Relaxed structures: Im-3m Li(100) on Fd-3m ZrMo2(100)

5 cells of Li(100) on 2 of ZrMo2(100), with [012] along [001]; the film is strained by −2.3% and −2.3% in the plane and +4.7% along its normal. The learned potential PET-MAD placed the film on the substrate, for up to three pairs of terminations. DFT then relaxed up to 6 Å on each side of the interface, with the rest of the substrate held and the rest of the film rigid, and the same atoms of each slab alone.

The interface (Li35Mo28Zr14), relaxed in r2SCAN+rVV10:
77
Lattice="5.3648 5.3648 0 -5.3648 5.3648 0 0 0 38.4" pbc="T T F"
Zr 0.044 2.687 7.143
Zr 0.044 8.051 7.143
Mo -2.663 4.118 7.91
Mo 2.701 4.118 7.91
Mo -2.675 6.612 7.91
Mo 2.69 6.612 7.91
Zr -5.351 5.365 8.795
Zr 0.014 5.365 8.795
Mo -1.334 2.682 9.715
Mo 1.35 2.682 9.727
Mo -1.334 8.047 9.715
Mo 1.35 8.047 9.727
Zr -2.677 5.365 10.655
Zr 2.687 5.365 10.655
Mo 0.001 1.332 11.585
Mo 0.001 4.025 11.584
Mo 0.001 6.697 11.585
Mo 0.001 9.39 11.584
Zr -2.682 2.682 12.535
Zr 2.682 2.682 12.535
Mo -4.024 5.365 13.483
Mo -1.341 5.365 13.483
Mo 1.341 5.365 13.483
Mo 4.024 5.365 13.483
Zr -0.003 2.681 14.412
Zr 0 8.048 14.427
Mo -2.696 4.024 15.388
Mo 2.691 4.032 15.384
Mo -2.68 6.7 15.38
Mo 2.67 6.707 15.388
Zr -0.007 0.028 16.303
Zr -0.003 5.338 16.299
Mo 1.381 2.684 17.243
Mo -1.395 2.679 17.261
Mo 1.31 8.049 17.319
Mo -1.326 8.051 17.288
Zr -2.701 5.363 18.198
Zr 2.682 5.361 18.22
Mo -0.034 6.431 18.973
Mo 0.012 9.669 19.036
Mo -0.051 1.298 19.113
Mo 0.032 4.052 19.105
Li -2.66 8.067 19.791
Li -2.696 2.695 19.919
Li -1.368 5.366 21.144
Li -4.017 5.594 21.162
Li 1.395 5.356 21.359
Li 0.121 7.918 21.412
Li 4.103 5.194 21.542
Li -0.223 2.769 21.882
Li -2.593 7.691 22.42
Li -3.103 3.774 22.835
Li -1.116 5.432 24.018
Li 2.986 6.87 24.012
Li 0.785 0.829 24.098
Li 1.728 4.151 24.192
Li -0.364 8.58 24.18
Li -0.288 3.043 25.939
Li -3.507 4.116 25.939
Li 4.004 5.189 25.939
Li 0.785 6.262 25.939
Li -2.434 7.335 25.939
Li 0.784 0.899 27.703
Li 1.857 4.118 27.703
Li -1.362 5.191 27.703
Li 2.93 7.337 27.703
Li -0.288 8.41 27.703
Li -0.287 3.049 29.483
Li -3.506 4.122 29.483
Li 4.005 5.194 29.483
Li 0.786 6.267 29.483
Li -2.433 7.34 29.483
Li 0.786 0.902 31.407
Li 1.859 4.121 31.407
Li -1.36 5.194 31.407
Li 2.932 7.34 31.407
Li -0.287 8.413 31.407

The strained slab of Im-3m Li(100) alone (Li35), relaxed in r2SCAN+rVV10:
35
Lattice="5.3648 5.3648 0 -5.3648 5.3648 0 0 0 24" pbc="T T F"
Li 0.755 0.905 6.322
Li 1.829 4.123 6.324
Li -1.391 5.193 6.321
Li 2.901 7.339 6.325
Li -0.316 8.414 6.32
Li -0.318 3.049 8.363
Li -3.538 4.122 8.363
Li 3.975 5.192 8.363
Li 0.752 6.267 8.363
Li -2.462 7.339 8.362
Li 0.754 0.902 10.255
Li 1.827 4.12 10.254
Li -1.393 5.192 10.256
Li 2.899 7.338 10.253
Li -0.319 8.411 10.256
Li -0.32 3.045 11.98
Li -3.539 4.118 11.98
Li 3.971 5.191 11.98
Li 0.753 6.264 11.98
Li -2.466 7.337 11.98
Li 0.752 0.901 13.744
Li 1.825 4.12 13.744
Li -1.394 5.193 13.744
Li 2.898 7.339 13.744
Li -0.321 8.412 13.744
Li -0.32 3.051 15.524
Li -3.539 4.124 15.524
Li 3.972 5.197 15.524
Li 0.753 6.27 15.524
Li -2.466 7.343 15.524
Li 0.753 0.905 17.447
Li 1.826 4.123 17.447
Li -1.393 5.196 17.447
Li 2.899 7.342 17.447
Li -0.32 8.415 17.447

The interface (Li35Mo28Zr14), relaxed in r2SCAN+rVV10:
77
Lattice="5.3648 5.3648 0 -5.3648 5.3648 0 0 0 38.4" pbc="T T F"
Mo -2.675 4.184 7.293
Mo 2.69 4.184 7.293
Mo -2.682 6.521 7.291
Mo 2.683 6.521 7.291
Zr -5.359 5.365 8.111
Zr 0.006 5.365 8.111
Mo -1.332 2.683 8.985
Mo 1.35 2.686 8.985
Mo -1.332 8.048 8.985
Mo 1.35 8.051 8.985
Zr -2.676 5.366 9.985
Zr 2.689 5.366 9.985
Mo 0.004 1.341 10.867
Mo 0.004 4.02 10.873
Mo 0.004 6.706 10.867
Mo 0.004 9.385 10.873
Zr -2.68 2.683 11.831
Zr -2.68 8.047 11.831
Mo -4.024 5.365 12.78
Mo -1.341 5.365 12.78
Mo 1.341 5.365 12.78
Mo 4.024 5.365 12.78
Zr 0 2.682 13.728
Zr 0 8.047 13.728
Mo -2.678 4.023 14.678
Mo 2.676 4.03 14.677
Mo -2.688 6.704 14.674
Mo 2.686 6.705 14.679
Zr -0.001 5.375 15.634
Zr -0.005 10.722 15.633
Mo -1.314 2.685 16.602
Mo 1.309 2.685 16.589
Mo 1.373 8.047 16.555
Mo -1.382 8.052 16.552
Zr -2.686 5.369 17.471
Zr 2.672 5.366 17.499
Mo -0.016 1.154 18.444
Mo -0.032 4.223 18.462
Mo 0.007 6.778 18.476
Mo -0.015 9.317 18.473
Zr 2.507 2.692 19.238
Zr -2.545 2.682 19.269
Li -3.905 5.148 20.408
Li -1.442 5.676 20.47
Li 4.029 5.236 20.589
Li 1.301 5.459 20.609
Li -0.02 2.659 20.988
Li 0.02 8.074 21.422
Li 2.245 3.532 22.488
Li 3.066 7.023 22.536
Li -1.315 4.471 22.689
Li -4.309 6.06 22.729
Li 0.952 5.793 24.085
Li -3.524 3.624 24.204
Li 4.232 4.762 24.165
Li -2.005 6.929 24.17
Li -0.069 2.626 24.446
Li 2.063 3.677 25.991
Li -1.155 4.75 25.991
Li -4.374 5.823 25.991
Li 3.136 6.896 25.991
Li -0.083 7.969 25.991
Li -0.083 2.606 27.755
Li -3.302 3.679 27.755
Li 4.208 4.752 27.755
Li 0.99 5.825 27.755
Li -2.229 6.898 27.755
Li 2.064 3.683 29.535
Li -1.155 4.755 29.535
Li -4.374 5.828 29.535
Li 3.137 6.901 29.535
Li -0.082 7.974 29.535
Li -0.082 2.609 31.459
Li -3.301 3.682 31.459
Li 4.21 4.755 31.459
Li 0.991 5.828 31.459
Li -2.228 6.901 31.459
